Relaxed crystal structures

RbSbO2 (C2/c), relaxed in PBEsol:
{"group": "C2/c", "cell": {"a": 7.967, "b": 8.919, "c": 5.613, "beta": 123.64}, "sites": [["Rb", "4e", 0, 0.642, 0.25], ["Sb", "4e", 0, 0.09, 0.25], ["O", "8f", 0.1786, 0.9516, 0.2119]]}

RbLiSb2O6 (P-31m), relaxed in r2SCAN+rVV10:
{"group": "P-31m", "cell": {"a": 5.27, "c": 6.547}, "sites": [["Rb", "1b", 0, 0, 0.5], ["Li", "1a", 0, 0, 0], ["Sb", "2c", "1/3", "2/3", 0], ["O", "6k", 0.3563, 0, 0.1608]]}

Rb3Mg4Sb5O18 (P321), relaxed in r2SCAN+rVV10:
{"group": "P321", "cell": {"a": 9.19, "c": 6.722}, "sites": [["Rb", "3f", 0.3138, 0, 0.5], ["Mg", "1a", 0, 0, 0], ["Mg", "3e", 0.3268, 0, 0], ["Sb", "3e", 0.6737, 0, 0], ["Sb", "2d", "1/3", "2/3", -0.0075], ["O", "6g", 0.1228, 0.2318, 0.1544], ["O", "6g", 0.4464, 0.8832, 0.1446], ["O", "6g", 0.7826, 0.548, 0.162]]}

Rb3Mg4Sb5O18 (C2), no spin, relaxed in r2SCAN+rVV10:
{"group": "C2", "cell": {"a": 15.94, "b": 9.207, "c": 9.709, "beta": 135.99}, "sites": [["Rb", "2b", 0, 0, 0.5], ["Rb", "4c", 0.3108, 0.0022, 0.4903], ["Mg", "2a", 0, 0.0224, 0], ["Mg", "2a", 0, 0.3474, 0], ["Mg", "4c", 0.1634, 0.8582, -0.0003], ["Sb", "2a", 0, 0.6965, 0], ["Sb", "4c", 0.3372, 0.686, 0.0006], ["Sb", "4c", 0.1606, 0.5226, -0.0142], ["O", "4c", 0.1293, 0.1912, 0.1543], ["O", "4c", 0.9513, 0.0295, 0.1545], ["O", "4c", 0.1214, 0.8455, 0.1523], ["O", "4c", 0.2854, 0.6799, 0.1423], ["O", "4c", 0.621, 0.0279, 0.1412], ["O", "4c", 0.2794, 0.3591, 0.1403], ["O", "4c", 0.4651, 0.1781, 0.1657], ["O", "4c", 0.7971, 0.5323, 0.1643], ["O", "4c", 0.9548, 0.3567, 0.1638]]}

RbLiSb2O6 (P63/mcm), relaxed in r2SCAN+rVV10:
{"group": "P6_3/mcm", "cell": {"a": 5.27, "c": 13.089}, "sites": [["Rb", "2a", 0, 0, 0.25], ["Li", "2b", 0, 0, 0], ["Sb", "4d", "1/3", "2/3", 0], ["O", "12k", 0.3563, 0, 0.0804]]}

Rb2MgSb4O12 (P-31m), relaxed in r2SCAN+rVV10:
{"group": "P-31m", "cell": {"a": 5.367, "c": 12.869}, "sites": [["Rb", "2e", 0, 0, 0.2898], ["Mg", "1a", 0, 0, 0], ["Sb", "2c", "1/3", "2/3", 0], ["Sb", "2d", "1/3", "2/3", 0.5], ["O", "6k", 0.3465, 0, 0.0774], ["O", "6k", 0.3964, 0, 0.588]]}

Rb2MgSb4O12 (C2/m), relaxed in r2SCAN+rVV10:
{"group": "I2/m", "cell": {"a": 5.295, "b": 9.186, "c": 12.98, "beta": 89.48}, "sites": [["Rb", "4i", 0.0173, 0, 0.2649], ["Mg", "2a", 0, 0, 0], ["Sb", "4g", 0, 0.3373, 0], ["Sb", "4h", 0, 0.3295, 0.5], ["O", "4i", 0.3455, 0, 0.0768], ["O", "8j", 0.8234, 0.1735, 0.0804], ["O", "4i", 0.3813, 0, 0.588], ["O", "8j", 0.8093, 0.1893, 0.5836]]}

RbNaSb2O6 (P-31m), relaxed in r2SCAN+rVV10:
{"group": "P-31m", "cell": {"a": 5.381, "c": 6.519}, "sites": [["Rb", "1b", 0, 0, 0.5], ["Na", "1a", 0, 0, 0], ["Sb", "2c", "1/3", "2/3", 0], ["O", "6k", 0.3744, 0, 0.166]]}

RbNaSb2O6 (C2/m), relaxed in r2SCAN+rVV10:
{"group": "C2/m", "cell": {"a": 5.388, "b": 9.336, "c": 7.169, "beta": 110.27}, "sites": [["Rb", "2c", 0, 0, 0.5], ["Na", "2a", 0, 0, 0], ["Sb", "4g", 0, 0.3332, 0], ["O", "4i", 0.4557, 0, 0.1637], ["O", "8j", 0.8863, 0.1869, 0.16]]}

Rb2MnSb4O12 (C2/m), relaxed in r2SCAN:
{"group": "I2/m", "cell": {"a": 5.352, "b": 9.271, "c": 13.133, "beta": 89.38}, "sites": [["Rb", "4i", 0.0169, 0, 0.2665], ["Mn", "2a", 0, 0, 0], ["Sb", "4g", 0, 0.3382, 0], ["Sb", "4h", 0, 0.328, 0.5], ["O", "4i", 0.3551, 0, 0.0773], ["O", "8j", 0.8181, 0.1793, 0.081], ["O", "4i", 0.3828, 0, 0.5867], ["O", "8j", 0.8063, 0.1905, 0.5829]]}

RbLiSb2O6 (P-31m), relaxed in r2SCAN:
{"group": "P-31m", "cell": {"a": 5.284, "c": 6.635}, "sites": [["Rb", "1b", 0, 0, 0.5], ["Li", "1a", 0, 0, 0], ["Sb", "2c", "1/3", "2/3", 0], ["O", "6k", 0.3569, 0, 0.1586]]}

RbMnSb (P4/nmm), relaxed in r2SCAN+rVV10:
{"group": "P4/nmm", "origin": 2, "cell": {"a": 4.695, "c": 8.446}, "sites": [["Rb", "2c", 0.25, 0.25, 0.6476], ["Mn", "2a", 0.75, 0.25, 0], ["Sb", "2c", 0.25, 0.25, 0.1813]]}

RbLiSb2O6 (R-3), relaxed in r2SCAN+rVV10:
{"group": "R-3", "cell": {"a": 13.409, "c": 16.734}, "sites": [["Rb", "18f", 0.0939, 0.1876, 0.7946], ["Li", "18f", 0.9444, 0.7658, 0.6313], ["Sb", "18f", 0.2728, 0.2152, 0.9674], ["Sb", "18f", 0.3939, 0.1142, 0.8707], ["O", "18f", 0.242, 0.1105, 0.8761], ["O", "18f", 0.7625, 0.8889, 0.6288], ["O", "18f", 0.7843, 0.9133, 0.9557], ["O", "18f", 0.0004, 0.6861, 0.7189], ["O", "18f", 0.9851, 0.3161, 0.7755], ["O", "18f", 0.2128, 0.0882, 0.5419]]}

RbLiSb2O6 (R-3), relaxed in r2SCAN+rVV10:
{"group": "R-3", "cell": {"a": 5.309, "c": 33.742}, "sites": [["Rb", "6c", 0, 0, 0.6809], ["Li", "6c", 0, 0, 0.1847], ["Sb", "6c", 0, 0, 0.0939], ["Sb", "6c", 0, 0, 0.4313], ["O", "18f", 0.6755, 0.9741, 0.1282], ["O", "18f", 0.6601, 0.728, 0.0622]]}

RbLiSb2O6 (P-1), relaxed in r2SCAN+rVV10:
{"group": "P-1", "cell": {"a": 5.358, "b": 5.321, "c": 11.306, "alpha": 98.29, "beta": 87.14, "gamma": 120.21}, "sites": [["Rb", "2i", 0.6711, 0.3503, 0.044], ["Li", "2i", 0.7048, 0.4833, 0.4352], ["Sb", "2i", 0.0113, 0.0959, 0.2873], ["Sb", "2i", 0.3479, 0.77, 0.2911], ["O", "2i", 0.6692, 0.7933, 0.187], ["O", "2i", 0.2763, 1.0007, 0.1868], ["O", "2i", 0.0782, 0.4009, 0.188], ["O", "2i", 0.6884, 0.1075, 0.3824], ["O", "2i", 0.0441, 0.8236, 0.3823], ["O", "2i", 0.3205, 0.4649, 0.3885]]}
